Relaxed structures from a DFT study of an adlayer of CH on Si/Ti-terminated Ti5Si3(0001)

They can include metastable forms and reference structures, such as a clean host or a free molecule. Learned potentials proposed many of the starting structures, and made any amorphous part.

A slab (C9H9Si36Ti54, net moment 1 μB), relaxed in rev-vdW-DF2 with the first 48 atoms held:
108
Lattice="12.894 0 0 -6.447 11.1665 0 0 0 22.5" pbc="T T F"
Si 6.447 0.807 6
Si 2.525 1.458 6
Si 10.369 1.458 6
Ti 0 1.858 6
Ti 4.838 2.793 6
Ti 8.056 2.793 6
Si 0 4.529 6
Si 3.922 5.18 6
Si 8.972 5.18 6
Ti 6.447 5.58 6
Ti -1.609 6.515 6
Ti 1.609 6.515 6
Si 6.447 8.251 6
Si -2.525 8.902 6
Si 2.525 8.902 6
Ti 0 9.303 6
Ti -4.838 10.237 6
Ti 4.838 10.237 6
Ti 4.298 0 7.276
Ti 8.596 0 7.276
Ti -2.149 3.722 7.276
Ti 2.149 3.722 7.276
Ti -4.298 7.444 7.276
Ti 4.298 7.444 7.276
Ti 1.609 0.929 8.552
Ti 11.285 0.929 8.552
Ti 6.447 1.864 8.552
Si 3.922 2.264 8.552
Si 8.972 2.264 8.552
Si 0 2.915 8.552
Ti 4.838 4.651 8.552
Ti 8.056 4.651 8.552
Ti 0 5.586 8.552
Si -2.525 5.987 8.552
Si 2.525 5.987 8.552
Si 6.447 6.637 8.552
Ti -1.609 8.373 8.552
Ti 1.609 8.373 8.552
Ti 6.447 9.308 8.552
Si -3.922 9.709 8.552
Si 3.922 9.709 8.552
Si 0 10.36 8.552
Ti 4.298 0 9.829
Ti 8.596 0 9.829
Ti -2.149 3.722 9.829
Ti 2.149 3.722 9.829
Ti -4.298 7.444 9.829
Ti 4.298 7.444 9.829
Si 10.421 1.422 10.979
Ti 0.064 1.806 10.978
Ti 4.911 2.767 10.995
Si 3.965 5.158 11.021
Ti 6.504 5.523 10.969
Ti -1.548 6.48 11.022
Si -2.484 8.86 10.997
Ti 0.05 9.246 11.003
Ti 4.933 10.202 10.952
Ti 8.034 2.802 11.121
Si 9.04 5.22 11.111
Ti 1.581 6.538 11.113
Ti -4.884 10.268 11.098
Si 6.436 0.722 11.175
Si 2.594 1.524 11.214
Si 0.003 4.441 11.201
Si 6.448 8.152 11.235
Si 2.585 8.965 11.236
Ti 10.484 3.462 12.547
Ti 8.672 0.317 12.596
Ti 4.194 7.256 12.631
Ti -2.425 10.886 12.592
Ti 2.293 3.951 12.67
Ti -4.117 7.721 12.651
Si 3.874 9.858 13.248
Ti 11.751 0.66 13.336
Si -0.203 2.907 13.32
Si 3.965 2.158 13.434
Ti 5.26 4.408 13.436
Si 6.538 6.667 13.398
Ti -1.218 8.025 13.419
Si -0.21 10.321 13.352
Ti 8.069 4.845 13.494
Si -2.544 5.87 13.504
Ti 6.326 1.623 13.656
Ti -0.14 5.334 13.702
Si 2.099 6.341 13.678
Si -4.463 9.999 13.727
Ti 1.617 1.38 13.755
Ti 6.06 9.069 13.787
Si 8.576 2.52 13.867
Ti 1.708 8.854 13.852
C 3.614 5.389 14.049
C 10.133 1.613 14.108
C -2.892 9.077 14.095
C 1.111 3.56 14.38
C 3.937 8.435 14.374
C 1.144 10.948 14.392
C 7.066 3.361 14.644
C 0.623 7.14 14.559
C -5.929 10.87 14.555
H 3.864 5.257 15.133
H 10.411 1.408 15.169
H -2.631 8.951 15.171
H 1.16 3.647 15.479
H 3.852 8.367 15.472
H 1.189 11.088 15.485
H 6.973 3.465 15.743
H 0.536 7.123 15.67
H -6.01 10.891 15.666

A slab (C12H12Si36Ti54, net moment 1 μB), relaxed in rev-vdW-DF2 with the first 48 atoms held:
114
Lattice="12.894 0 0 -6.447 11.1665 0 0 0 22.5" pbc="T T F"
Si 6.447 0.807 6
Si 2.525 1.458 6
Si 10.369 1.458 6
Ti 0 1.858 6
Ti 4.838 2.793 6
Ti 8.056 2.793 6
Si 0 4.529 6
Si 3.922 5.18 6
Si 8.972 5.18 6
Ti 6.447 5.58 6
Ti -1.609 6.515 6
Ti 1.609 6.515 6
Si 6.447 8.251 6
Si -2.525 8.902 6
Si 2.525 8.902 6
Ti 0 9.303 6
Ti -4.838 10.237 6
Ti 4.838 10.237 6
Ti 4.298 0 7.276
Ti 8.596 0 7.276
Ti -2.149 3.722 7.276
Ti 2.149 3.722 7.276
Ti -4.298 7.444 7.276
Ti 4.298 7.444 7.276
Ti 1.609 0.929 8.552
Ti 11.285 0.929 8.552
Ti 6.447 1.864 8.552
Si 3.922 2.264 8.552
Si 8.972 2.264 8.552
Si 0 2.915 8.552
Ti 4.838 4.651 8.552
Ti 8.056 4.651 8.552
Ti 0 5.586 8.552
Si -2.525 5.987 8.552
Si 2.525 5.987 8.552
Si 6.447 6.637 8.552
Ti -1.609 8.373 8.552
Ti 1.609 8.373 8.552
Ti 6.447 9.308 8.552
Si -3.922 9.709 8.552
Si 3.922 9.709 8.552
Si 0 10.36 8.552
Ti 4.298 0 9.829
Ti 8.596 0 9.829
Ti -2.149 3.722 9.829
Ti 2.149 3.722 9.829
Ti -4.298 7.444 9.829
Ti 4.298 7.444 9.829
Ti 0.069 1.778 10.946
Ti 4.94 2.773 10.946
Ti 6.516 5.501 10.947
Ti -1.506 6.495 10.947
Ti 0.069 9.223 10.946
Ti 4.94 10.217 10.946
Si 10.416 1.43 11.001
Si 3.969 5.153 11
Si -2.478 8.875 11
Ti 8.032 2.807 11.114
Ti 1.585 6.529 11.113
Ti -4.861 10.251 11.113
Si 6.43 0.711 11.233
Si 2.599 1.52 11.233
Si -0.017 4.433 11.232
Si 9.046 5.242 11.234
Si 6.43 8.156 11.232
Si 2.599 8.964 11.233
Ti 8.692 0.29 12.637
Ti 10.541 3.494 12.638
Ti 2.244 4.011 12.637
Ti 4.094 7.217 12.637
Ti -4.202 7.734 12.636
Ti -2.352 10.939 12.636
Si 3.936 2.362 13.213
Si -0.078 2.854 13.212
Si -2.511 6.085 13.214
Si 6.368 6.576 13.215
Si 3.936 9.807 13.214
Si -0.078 10.298 13.214
Ti 11.73 0.672 13.402
Ti 5.283 4.394 13.402
Ti -1.163 8.115 13.402
Si 8.454 2.562 13.717
Si 2.008 6.284 13.715
Si -4.438 10.007 13.716
Ti 1.767 1.395 13.911
Ti 6.122 1.493 13.912
Ti 8.213 5.117 13.909
Ti -0.326 5.216 13.91
Ti 1.767 8.838 13.909
Ti 6.122 8.939 13.91
C 10.036 1.65 14.084
C 3.589 5.371 14.082
C -2.857 9.093 14.082
C 4.006 0.994 14.417
C 1.143 3.476 14.415
C -2.444 4.715 14.416
C 7.59 7.201 14.416
C 4.007 8.438 14.417
C 1.142 10.925 14.416
C 6.993 3.406 14.562
C 0.546 7.128 14.561
C -5.899 10.851 14.562
H 10.253 1.525 15.173
H 3.809 5.245 15.17
H -2.638 8.967 15.17
H 3.819 0.98 15.508
H 1.063 3.643 15.507
H -2.626 4.702 15.507
H 7.51 7.37 15.507
H 3.822 8.426 15.508
H 1.063 11.089 15.507
H 6.92 3.446 15.676
H 0.475 7.171 15.675
H -5.972 10.891 15.676

A slab (C12H12Si36Ti54, net moment 1.1 μB), relaxed in rev-vdW-DF2 with the first 48 atoms held:
114
Lattice="12.894 0 0 -6.447 11.1665 0 0 0 22.5" pbc="T T F"
Si 6.447 0.807 6
Si 2.525 1.458 6
Si 10.369 1.458 6
Ti 0 1.858 6
Ti 4.838 2.793 6
Ti 8.056 2.793 6
Si 0 4.529 6
Si 3.922 5.18 6
Si 8.972 5.18 6
Ti 6.447 5.58 6
Ti -1.609 6.515 6
Ti 1.609 6.515 6
Si 6.447 8.251 6
Si -2.525 8.902 6
Si 2.525 8.902 6
Ti 0 9.303 6
Ti -4.838 10.237 6
Ti 4.838 10.237 6
Ti 4.298 0 7.276
Ti 8.596 0 7.276
Ti -2.149 3.722 7.276
Ti 2.149 3.722 7.276
Ti -4.298 7.444 7.276
Ti 4.298 7.444 7.276
Ti 1.609 0.929 8.552
Ti 11.285 0.929 8.552
Ti 6.447 1.864 8.552
Si 3.922 2.264 8.552
Si 8.972 2.264 8.552
Si 0 2.915 8.552
Ti 4.838 4.651 8.552
Ti 8.056 4.651 8.552
Ti 0 5.586 8.552
Si -2.525 5.987 8.552
Si 2.525 5.987 8.552
Si 6.447 6.637 8.552
Ti -1.609 8.373 8.552
Ti 1.609 8.373 8.552
Ti 6.447 9.308 8.552
Si -3.922 9.709 8.552
Si 3.922 9.709 8.552
Si 0 10.36 8.552
Ti 4.298 0 9.829
Ti 8.596 0 9.829
Ti -2.149 3.722 9.829
Ti 2.149 3.722 9.829
Ti -4.298 7.444 9.829
Ti 4.298 7.444 9.829
Ti 4.923 2.754 10.945
Ti 6.514 5.51 10.948
Si 10.428 1.418 10.969
Si 3.971 5.157 10.998
Ti -1.543 6.492 11.019
Si -2.492 8.867 11.015
Ti 0.061 9.214 10.95
Ti 4.953 10.215 10.951
Ti 0.053 1.89 11.1
Ti 7.979 2.814 11.084
Ti 1.617 6.545 11.134
Ti -4.87 10.263 11.1
Si 6.419 0.699 11.237
Si 0.012 4.48 11.151
Si 9.041 5.22 11.188
Si 6.455 8.156 11.231
Si 2.6 8.984 11.208
Si 2.572 1.529 11.251
Ti 4.149 7.305 12.535
Ti 8.695 0.317 12.625
Ti 10.504 3.421 12.574
Ti 2.235 4 12.625
Ti -2.345 10.954 12.614
Ti -4.144 7.634 12.691
Si 3.924 2.342 13.222
Si 3.935 9.848 13.227
Si -0.11 10.259 13.243
Ti 11.779 0.681 13.348
Ti 5.315 4.346 13.344
Si 6.303 6.568 13.254
Ti -1.243 8.068 13.417
Si -2.439 5.824 13.516
Si -0.176 2.961 13.558
Ti -0.032 5.502 13.588
Si 8.455 2.568 13.7
Ti 8.072 5.065 13.721
Si -4.439 9.995 13.659
Si 2.231 6.344 13.761
Ti 1.766 8.836 13.84
Ti 1.734 1.388 13.903
Ti 6.123 1.478 13.901
Ti 6.127 8.951 13.875
C 10.028 1.631 14.026
C 3.722 5.354 14.084
C -2.892 9.075 14.064
C -1.472 4.304 14.331
C 3.985 0.965 14.409
C 1.355 3.484 14.438
C 7.553 7.237 14.386
C 4.017 8.447 14.378
C 1.145 10.936 14.381
C 6.978 3.385 14.547
C -5.879 10.824 14.536
C 0.734 7.162 14.615
H 10.274 1.497 15.107
H 3.997 5.206 15.157
H -2.646 8.995 15.152
H -1.757 3.986 15.343
H 3.833 0.934 15.503
H 1.378 3.755 15.506
H 7.559 7.326 15.486
H 3.876 8.363 15.47
H 1.127 11.036 15.482
H -5.955 10.841 15.65
H 6.938 3.486 15.656
H 0.571 7.079 15.71

A slab (C12H12Si36Ti54, net moment 1 μB), relaxed in rev-vdW-DF2 with the first 48 atoms held:
114
Lattice="12.894 0 0 -6.447 11.1665 0 0 0 22.5" pbc="T T F"
Si 6.447 0.807 6
Si 2.525 1.458 6
Si 10.369 1.458 6
Ti 0 1.858 6
Ti 4.838 2.793 6
Ti 8.056 2.793 6
Si 0 4.529 6
Si 3.922 5.18 6
Si 8.972 5.18 6
Ti 6.447 5.58 6
Ti -1.609 6.515 6
Ti 1.609 6.515 6
Si 6.447 8.251 6
Si -2.525 8.902 6
Si 2.525 8.902 6
Ti 0 9.303 6
Ti -4.838 10.237 6
Ti 4.838 10.237 6
Ti 4.298 0 7.276
Ti 8.596 0 7.276
Ti -2.149 3.722 7.276
Ti 2.149 3.722 7.276
Ti -4.298 7.444 7.276
Ti 4.298 7.444 7.276
Ti 1.609 0.929 8.552
Ti 11.285 0.929 8.552
Ti 6.447 1.864 8.552
Si 3.922 2.264 8.552
Si 8.972 2.264 8.552
Si 0 2.915 8.552
Ti 4.838 4.651 8.552
Ti 8.056 4.651 8.552
Ti 0 5.586 8.552
Si -2.525 5.987 8.552
Si 2.525 5.987 8.552
Si 6.447 6.637 8.552
Ti -1.609 8.373 8.552
Ti 1.609 8.373 8.552
Ti 6.447 9.308 8.552
Si -3.922 9.709 8.552
Si 3.922 9.709 8.552
Si 0 10.36 8.552
Ti 4.298 0 9.829
Ti 8.596 0 9.829
Ti -2.149 3.722 9.829
Ti 2.149 3.722 9.829
Ti -4.298 7.444 9.829
Ti 4.298 7.444 9.829
Si 10.393 1.434 10.996
Ti 4.896 2.743 11.013
Si 3.992 5.144 10.975
Ti 6.489 5.612 11.045
Ti -1.593 6.514 11.029
Ti 0.075 9.247 10.958
Ti 4.914 10.245 10.986
Ti 0.024 1.838 11.087
Ti 8.025 2.822 11.064
Si 9.012 5.206 11.138
Ti 1.555 6.54 11.124
Si 6.433 8.225 11.098
Si -2.485 8.9 11.086
Si 6.461 0.733 11.214
Si 2.561 1.538 11.209
Si -0.037 4.48 11.196
Si 2.608 8.935 11.204
Ti -4.803 10.243 11.158
Ti -4.358 7.558 12.382
Ti -2.247 11.163 12.437
Ti 2.25 4.084 12.535
Ti 10.614 3.438 12.627
Ti 8.753 0.155 12.679
Ti 4.016 7.062 12.676
Si -0.148 10.339 13.277
Si 3.808 2.443 13.365
Ti 5.318 4.457 13.399
Si -2.654 6.286 13.435
Ti -1.235 8.216 13.437
Ti 11.642 0.759 13.504
Si 6.442 6.749 13.548
Ti 6.637 9.349 13.53
Si 4.107 9.535 13.5
Si 8.397 2.49 13.593
Si 0.17 2.913 13.581
Ti 8.164 4.922 13.634
Ti -0.42 5.385 13.686
Ti 1.627 8.796 13.711
Ti 6.076 1.57 13.841
Si -3.646 9.563 13.804
Ti 1.79 0.845 13.886
Si 1.927 6.209 13.865
C 9.949 1.657 13.999
C 3.624 5.433 14.098
C -2.551 4.717 14.302
C 5.189 8.078 14.266
C 4.034 0.939 14.373
C 1.157 4.364 14.42
C -3.076 7.876 14.366
C 1.14 10.989 14.377
C 7.004 3.358 14.529
C 0.441 7.264 14.515
C 0.133 1.549 14.833
C -4.997 10.23 14.849
H 10.23 1.547 15.077
H 3.835 5.163 15.16
H 4.901 7.801 15.289
H 1.621 4.074 15.371
H -2.543 4.516 15.387
H -3.51 7.65 15.35
H 3.964 0.775 15.461
H 1.139 11.091 15.475
H 6.992 3.398 15.642
H 0.298 7.216 15.619
H -0.056 1.679 15.91
H -5.287 10.07 15.898

A slab (C12H12Si36Ti54, net moment 1.1 μB), relaxed in rev-vdW-DF2 with the first 48 atoms held:
114
Lattice="12.894 0 0 -6.447 11.1665 0 0 0 22.5" pbc="T T F"
Si 6.447 0.807 6
Si 2.525 1.458 6
Si 10.369 1.458 6
Ti 0 1.858 6
Ti 4.838 2.793 6
Ti 8.056 2.793 6
Si 0 4.529 6
Si 3.922 5.18 6
Si 8.972 5.18 6
Ti 6.447 5.58 6
Ti -1.609 6.515 6
Ti 1.609 6.515 6
Si 6.447 8.251 6
Si -2.525 8.902 6
Si 2.525 8.902 6
Ti 0 9.303 6
Ti -4.838 10.237 6
Ti 4.838 10.237 6
Ti 4.298 0 7.276
Ti 8.596 0 7.276
Ti -2.149 3.722 7.276
Ti 2.149 3.722 7.276
Ti -4.298 7.444 7.276
Ti 4.298 7.444 7.276
Ti 1.609 0.929 8.552
Ti 11.285 0.929 8.552
Ti 6.447 1.864 8.552
Si 3.922 2.264 8.552
Si 8.972 2.264 8.552
Si 0 2.915 8.552
Ti 4.838 4.651 8.552
Ti 8.056 4.651 8.552
Ti 0 5.586 8.552
Si -2.525 5.987 8.552
Si 2.525 5.987 8.552
Si 6.447 6.637 8.552
Ti -1.609 8.373 8.552
Ti 1.609 8.373 8.552
Ti 6.447 9.308 8.552
Si -3.922 9.709 8.552
Si 3.922 9.709 8.552
Si 0 10.36 8.552
Ti 4.298 0 9.829
Ti 8.596 0 9.829
Ti -2.149 3.722 9.829
Ti 2.149 3.722 9.829
Ti -4.298 7.444 9.829
Ti 4.298 7.444 9.829
Ti 0.03 1.823 11.002
Ti 4.896 2.789 11.04
Si 3.936 5.171 10.991
Ti 6.452 5.492 10.97
Si -2.477 8.857 10.979
Ti 0.058 9.265 11.014
Ti 4.904 10.181 10.98
Si 10.404 1.416 11.082
Si 2.56 1.507 11.147
Si 8.952 5.177 11.068
Ti 1.574 6.528 11.068
Ti -4.889 10.259 11.088
Si 6.391 0.721 11.22
Ti 8.078 2.735 11.157
Si 0.001 4.473 11.178
Ti -1.648 6.449 11.162
Si 6.457 8.15 11.194
Si 2.589 8.926 11.195
Ti 8.556 0.08 12.438
Ti 10.627 3.73 12.367
Ti 2.342 3.927 12.637
Ti 4.259 7.246 12.649
Ti -4.155 7.822 12.64
Ti -2.458 10.847 12.583
Si -0.236 2.876 13.344
Ti 11.652 0.698 13.427
Si 3.87 9.884 13.351
Si -0.227 10.352 13.362
Si 4.013 2.083 13.472
Ti 5.17 4.361 13.493
Ti 8.074 4.427 13.51
Si 6.634 6.531 13.471
Si -2.732 5.923 13.611
Si 2.084 6.331 13.561
Ti -1.237 8.009 13.556
Ti 1.602 1.346 13.656
Ti 6.071 9.063 13.715
Si -4.499 10.023 13.744
Si 9.266 2.099 13.793
Ti -0.204 5.351 13.827
Ti 1.678 8.809 13.778
Ti 6.581 1.707 13.919
C 3.585 5.426 13.954
C -2.91 9.152 14.072
C 11.041 2.532 14.279
C 1.125 3.534 14.32
C 8.388 6.344 14.266
C 3.932 8.384 14.364
C 1.196 10.9 14.362
C -5.984 10.893 14.527
C 0.809 7.155 14.616
C 5.106 2.747 14.835
C 7.993 2.904 14.842
H 3.85 5.246 15.029
C -1.522 6.293 14.954
H -2.621 8.954 15.133
H 11.047 2.982 15.284
H 8.473 6.712 15.297
H 1.232 3.61 15.415
H 1.335 11.006 15.449
H 3.818 8.269 15.454
H -6.07 10.951 15.636
H 0.811 7.131 15.72
H 4.792 2.832 15.886
H 7.991 3.25 15.887
H -1.737 6.602 15.985

A slab (C13H13Si36Ti54, net moment 0.9 μB), relaxed in rev-vdW-DF2 with the first 48 atoms held:
116
Lattice="12.894 0 0 -6.447 11.1665 0 0 0 22.5" pbc="T T F"
Si 6.447 0.807 6
Si 2.525 1.458 6
Si 10.369 1.458 6
Ti 0 1.858 6
Ti 4.838 2.793 6
Ti 8.056 2.793 6
Si 0 4.529 6
Si 3.922 5.18 6
Si 8.972 5.18 6
Ti 6.447 5.58 6
Ti -1.609 6.515 6
Ti 1.609 6.515 6
Si 6.447 8.251 6
Si -2.525 8.902 6
Si 2.525 8.902 6
Ti 0 9.303 6
Ti -4.838 10.237 6
Ti 4.838 10.237 6
Ti 4.298 0 7.276
Ti 8.596 0 7.276
Ti -2.149 3.722 7.276
Ti 2.149 3.722 7.276
Ti -4.298 7.444 7.276
Ti 4.298 7.444 7.276
Ti 1.609 0.929 8.552
Ti 11.285 0.929 8.552
Ti 6.447 1.864 8.552
Si 3.922 2.264 8.552
Si 8.972 2.264 8.552
Si 0 2.915 8.552
Ti 4.838 4.651 8.552
Ti 8.056 4.651 8.552
Ti 0 5.586 8.552
Si -2.525 5.987 8.552
Si 2.525 5.987 8.552
Si 6.447 6.637 8.552
Ti -1.609 8.373 8.552
Ti 1.609 8.373 8.552
Ti 6.447 9.308 8.552
Si -3.922 9.709 8.552
Si 3.922 9.709 8.552
Si 0 10.36 8.552
Ti 4.298 0 9.829
Ti 8.596 0 9.829
Ti -2.149 3.722 9.829
Ti 2.149 3.722 9.829
Ti -4.298 7.444 9.829
Ti 4.298 7.444 9.829
Si 10.385 1.45 10.996
Ti 4.906 2.757 11.015
Ti 8.02 2.825 11.045
Si 3.994 5.152 10.98
Ti -1.574 6.51 11.001
Ti 0.077 9.253 10.964
Ti 4.908 10.273 10.956
Ti 0.026 1.835 11.079
Ti 6.487 5.649 11.145
Ti 1.553 6.541 11.127
Si 6.441 8.276 11.055
Si -2.481 8.896 11.078
Ti -4.787 10.254 11.149
Si 6.456 0.731 11.2
Si 2.572 1.549 11.209
Si -0.028 4.474 11.2
Si 9.018 5.21 11.187
Si 2.61 8.933 11.193
Ti 8.516 7.558 12.351
Ti -2.247 11.159 12.439
Ti 2.257 4.086 12.535
Ti 8.738 0.122 12.645
Ti 10.655 3.466 12.629
Ti 3.972 7.061 12.692
Si -2.643 6.22 13.329
Si -0.169 10.306 13.3
Si 3.832 2.463 13.369
Ti -1.267 8.186 13.426
Si 4.087 9.579 13.44
Ti 11.658 0.773 13.477
Si 8.435 2.489 13.517
Ti 5.377 4.497 13.534
Ti 6.642 9.425 13.498
Si 0.19 2.908 13.576
Si 6.388 6.869 13.579
Ti -0.417 5.375 13.716
Ti 1.608 8.773 13.689
Ti 6.101 1.546 13.804
Si -3.634 9.534 13.795
Ti 1.814 0.851 13.896
C 9.955 1.637 13.946
Ti 8.13 4.976 13.896
Si 1.91 6.203 13.885
C 3.606 5.45 14.112
C 5.132 8.176 14.235
C -2.531 4.718 14.326
C -3.159 7.776 14.276
C 4.049 0.957 14.373
C 1.166 4.354 14.433
C 1.143 10.976 14.354
C 0.41 7.255 14.516
C 7.085 3.178 14.561
C 0.142 1.537 14.829
C -4.962 10.224 14.845
H 10.229 1.511 15.025
C 6.692 5.707 14.991
H 3.808 5.164 15.17
H -3.564 7.545 15.273
H 4.878 7.932 15.275
H 1.637 4.056 15.377
H -2.5 4.602 15.424
H 1.179 11.099 15.448
H 3.995 0.782 15.459
H 0.258 7.216 15.62
H 7.085 3.161 15.668
H -0.065 1.681 15.901
H -5.296 10.027 15.874
H 6.213 5.839 15.969

A slab (C13H13Si36Ti54, net moment 1.4 μB), relaxed in rev-vdW-DF2 with the first 48 atoms held:
116
Lattice="12.894 0 0 -6.447 11.1665 0 0 0 22.5" pbc="T T F"
Si 6.447 0.807 6
Si 2.525 1.458 6
Si 10.369 1.458 6
Ti 0 1.858 6
Ti 4.838 2.793 6
Ti 8.056 2.793 6
Si 0 4.529 6
Si 3.922 5.18 6
Si 8.972 5.18 6
Ti 6.447 5.58 6
Ti -1.609 6.515 6
Ti 1.609 6.515 6
Si 6.447 8.251 6
Si -2.525 8.902 6
Si 2.525 8.902 6
Ti 0 9.303 6
Ti -4.838 10.237 6
Ti 4.838 10.237 6
Ti 4.298 0 7.276
Ti 8.596 0 7.276
Ti -2.149 3.722 7.276
Ti 2.149 3.722 7.276
Ti -4.298 7.444 7.276
Ti 4.298 7.444 7.276
Ti 1.609 0.929 8.552
Ti 11.285 0.929 8.552
Ti 6.447 1.864 8.552
Si 3.922 2.264 8.552
Si 8.972 2.264 8.552
Si 0 2.915 8.552
Ti 4.838 4.651 8.552
Ti 8.056 4.651 8.552
Ti 0 5.586 8.552
Si -2.525 5.987 8.552
Si 2.525 5.987 8.552
Si 6.447 6.637 8.552
Ti -1.609 8.373 8.552
Ti 1.609 8.373 8.552
Ti 6.447 9.308 8.552
Si -3.922 9.709 8.552
Si 3.922 9.709 8.552
Si 0 10.36 8.552
Ti 4.298 0 9.829
Ti 8.596 0 9.829
Ti -2.149 3.722 9.829
Ti 2.149 3.722 9.829
Ti -4.298 7.444 9.829
Ti 4.298 7.444 9.829
Si 10.42 1.461 10.945
Ti 4.902 2.729 10.985
Ti 8.001 2.837 11.043
Si 3.988 5.124 10.964
Ti 6.49 5.61 11.023
Ti 1.583 6.484 11.023
Ti -1.588 6.57 11.043
Ti 0.053 9.263 11.035
Ti 4.848 10.242 11.026
Ti 0.034 1.851 11.104
Si 6.407 8.225 11.063
Si -2.506 8.937 11.144
Si 6.471 0.732 11.246
Si 2.57 1.506 11.207
Si -0.045 4.499 11.157
Si 9.016 5.21 11.169
Si 2.605 8.862 11.151
Ti -4.849 10.246 11.164
Ti 8.472 7.563 12.386
Ti 8.882 0.257 12.546
Ti 2.204 4.126 12.519
Ti -2.192 11.113 12.57
Ti 10.526 3.366 12.676
Ti 3.915 6.914 12.748
Si 3.756 2.496 13.287
Ti 5.414 4.378 13.339
Ti 1.524 8.166 13.42
Ti 11.674 0.754 13.527
Si -2.636 6.437 13.495
Ti 6.447 9.281 13.493
Si 3.891 9.432 13.486
Si 0.497 10.356 13.461
Si 8.314 2.442 13.598
Si 0.117 2.975 13.6
Ti -0.392 5.504 13.562
Si 6.401 6.701 13.562
Ti -1.325 8.572 13.646
Ti 8.215 4.907 13.681
Ti 1.713 0.92 13.822
Si -3.923 9.616 13.76
Ti 5.939 1.521 13.877
C 9.904 1.623 14.004
C 3.678 5.093 14.076
C -2.508 4.809 14.264
Si 2.048 5.99 14.349
C 5.047 7.992 14.261
C 2.242 9.934 14.289
C 3.745 1.14 14.441
C -3.22 7.987 14.393
C -1.009 10.559 14.406
C 6.956 3.315 14.552
C 1.04 4.403 14.556
C 0.188 7.222 14.58
C -5.317 10.286 14.779
C 0.099 1.626 14.855
H 10.173 1.489 15.081
H 4.052 4.772 15.084
H -2.421 4.572 15.34
H 4.767 7.737 15.292
H 2.295 10.298 15.325
H 1.434 3.875 15.432
H -3.666 7.762 15.373
H 3.749 0.991 15.528
H -1.202 10.475 15.487
H 7.01 3.396 15.66
H -0.067 7.104 15.653
H -0.126 1.736 15.926
H -5.498 10.278 15.863

A slab (C13H13Si36Ti54, net moment 1 μB), relaxed in rev-vdW-DF2 with the first 48 atoms held:
116
Lattice="12.894 0 0 -6.447 11.1665 0 0 0 22.5" pbc="T T F"
Si 6.447 0.807 6
Si 2.525 1.458 6
Si 10.369 1.458 6
Ti 0 1.858 6
Ti 4.838 2.793 6
Ti 8.056 2.793 6
Si 0 4.529 6
Si 3.922 5.18 6
Si 8.972 5.18 6
Ti 6.447 5.58 6
Ti -1.609 6.515 6
Ti 1.609 6.515 6
Si 6.447 8.251 6
Si -2.525 8.902 6
Si 2.525 8.902 6
Ti 0 9.303 6
Ti -4.838 10.237 6
Ti 4.838 10.237 6
Ti 4.298 0 7.276
Ti 8.596 0 7.276
Ti -2.149 3.722 7.276
Ti 2.149 3.722 7.276
Ti -4.298 7.444 7.276
Ti 4.298 7.444 7.276
Ti 1.609 0.929 8.552
Ti 11.285 0.929 8.552
Ti 6.447 1.864 8.552
Si 3.922 2.264 8.552
Si 8.972 2.264 8.552
Si 0 2.915 8.552
Ti 4.838 4.651 8.552
Ti 8.056 4.651 8.552
Ti 0 5.586 8.552
Si -2.525 5.987 8.552
Si 2.525 5.987 8.552
Si 6.447 6.637 8.552
Ti -1.609 8.373 8.552
Ti 1.609 8.373 8.552
Ti 6.447 9.308 8.552
Si -3.922 9.709 8.552
Si 3.922 9.709 8.552
Si 0 10.36 8.552
Ti 4.298 0 9.829
Ti 8.596 0 9.829
Ti -2.149 3.722 9.829
Ti 2.149 3.722 9.829
Ti -4.298 7.444 9.829
Ti 4.298 7.444 9.829
Ti -1.525 6.512 10.943
Si 10.401 1.439 10.979
Ti 4.913 2.749 10.992
Ti 7.995 2.824 11.044
Si 4.004 5.149 10.973
Ti 0.077 9.257 11.021
Ti 4.92 10.252 10.968
Ti 0.037 1.831 11.066
Ti 6.507 5.641 11.052
Ti 1.559 6.551 11.126
Si 6.453 8.243 11.137
Si -2.467 8.885 11.068
Ti -4.8 10.251 11.106
Si 6.438 0.719 11.218
Si 2.582 1.524 11.228
Si -0.021 4.464 11.202
Si 9.029 5.213 11.202
Si 2.614 8.954 11.216
Ti -4.279 7.585 12.383
Ti 2.244 4.073 12.519
Ti -2.31 11.046 12.544
Ti 10.633 3.446 12.63
Ti 4.058 7.106 12.631
Ti 8.777 0.235 12.668
Si -2.517 6.077 13.223
Si 3.837 2.467 13.308
Ti -1.161 8.033 13.348
Ti 5.364 4.484 13.36
Si -0.234 10.259 13.428
Ti 11.584 0.767 13.458
Si 6.442 6.814 13.513
Si 4.126 9.549 13.468
Si 8.409 2.607 13.558
Si 0.192 2.804 13.575
Ti 6.683 9.451 13.575
Ti 1.667 8.795 13.709
Ti 6.122 1.593 13.754
Ti 8.201 5.079 13.829
Ti -0.325 5.279 13.787
Si 1.998 6.213 13.814
Ti 1.843 0.78 13.907
C 9.901 1.672 14
C 3.652 5.406 14.072
Si -3.54 9.291 14.193
C -2.441 4.635 14.33
C -3.362 7.385 14.269
C 5.24 8.138 14.258
C 3.97 1.05 14.389
C 1.205 4.201 14.444
C -1.737 9.678 14.45
C 1.121 10.963 14.353
C 7.001 3.421 14.495
C 0.52 7.184 14.503
C 0.112 1.385 14.8
C -4.885 10.142 14.995
H 10.189 1.586 15.075
H 3.878 5.167 15.138
H 1.756 3.922 15.349
H -3.42 7.124 15.339
H 4.948 7.872 15.283
H -2.397 4.642 15.434
H -1.595 10.115 15.447
H 1.279 11.117 15.432
H 4.071 0.922 15.477
H 7.012 3.453 15.61
H 0.434 7.252 15.612
H -0.048 1.513 15.883
H -5.311 10.122 16.008
